Relaxed structures: Al0.5Ga0.5As0.5Sb0.5/InP on InP(001)

Each layer is strained to the substrate's lattice, and an alloy is one quasirandom cell.

A superlattice of the two layers (Al12As12Ga12In24P24Sb12), relaxed in r2SCAN:
96
Lattice="8.3226 0 0 0 8.3226 0 0 0 35.3672" pbc="T T T"
Ga 0.071 4.19 0.746
Ga 4.099 4.157 0.704
Ga 4.157 0 0.755
Al 0.01 8.306 0.779
As 2.104 4.185 2.147
As 2.097 8.304 2.141
As 6.23 8.298 2.14
Sb 6.228 4.168 2.226
Al 2.095 2.08 3.458
Al 2.165 6.251 3.549
Ga 6.236 1.941 3.609
Al 6.136 6.379 3.682
Sb 0.047 2.027 5.11
Sb 4.124 2.054 5.126
Sb 0.031 6.285 5.115
As 4.11 6.293 5.081
Ga 4.16 4.285 6.526
Al 8.32 4.154 6.635
Al 4.047 8.204 6.644
Al 0.136 8.316 6.774
Sb 2.123 4.186 8.164
Sb 6.197 4.198 8.174
As 2.134 8.273 8.189
Sb 6.213 8.291 8.173
Ga 2.189 1.975 9.594
Ga 6.119 2.08 9.701
Al 2.093 6.34 9.713
Ga 6.24 6.249 9.799
As 4.117 2.045 11.118
Sb 0.028 2.06 11.11
As 0.036 6.285 11.119
As 4.135 6.271 11.119
Ga 4.064 4.162 12.438
Ga 0.116 4.274 12.53
Ga 4.156 8.314 12.539
Al 0.003 8.214 12.643
Sb 6.217 4.186 13.938
As 2.123 4.205 13.959
As 2.113 8.282 13.966
As 6.206 8.274 13.961
Al 2.085 2.08 15.258
Ga 6.248 1.978 15.356
Al 2.201 6.249 15.403
Al 6.1 6.336 15.486
Sb 0.026 2.06 16.88
Sb 4.145 2.068 16.87
Sb 0.009 6.257 16.873
As 4.13 6.264 16.926
In 4.163 4.229 18.587
In 4.137 8.265 18.622
In 8.313 4.168 18.662
In 0.021 8.312 18.7
P 2.097 4.176 20.1
P 6.219 4.179 20.106
P 2.099 8.308 20.15
P 6.22 8.309 20.107
In 2.098 2.094 21.584
In 6.219 2.082 21.571
In 2.082 6.229 21.614
In 6.238 6.244 21.604
P 8.317 2.084 23.034
P 4.162 2.084 23.073
P 4.162 6.239 23.08
P 8.318 6.239 23.072
In 4.159 0.002 24.544
In 8.321 0.01 24.529
In 4.162 4.16 24.549
In 8.319 4.152 24.534
P 2.076 0.003 26.012
P 6.244 0.003 26.01
P 2.076 4.159 26.012
P 6.244 4.159 26.012
In 2.079 2.081 27.489
In 6.242 2.082 27.485
In 2.079 6.242 27.486
In 6.242 6.241 27.481
P 4.164 2.084 28.958
P 8.319 2.084 28.957
P 4.164 6.239 28.961
P 8.319 6.239 28.956
In 4.173 0.004 30.429
In 8.312 0 30.421
In -0.001 4.161 30.435
In 4.162 4.158 30.441
P 2.077 0.004 31.874
P 6.247 0.006 31.915
P 2.077 4.157 31.912
P 6.246 4.156 31.917
In 2.066 2.06 33.369
In 6.258 2.082 33.403
In 6.245 6.241 33.381
In 2.083 6.261 33.352
P 4.146 2.067 34.847
P 4.15 6.252 34.845
P 0.017 2.072 34.903
P 0.017 6.258 34.859
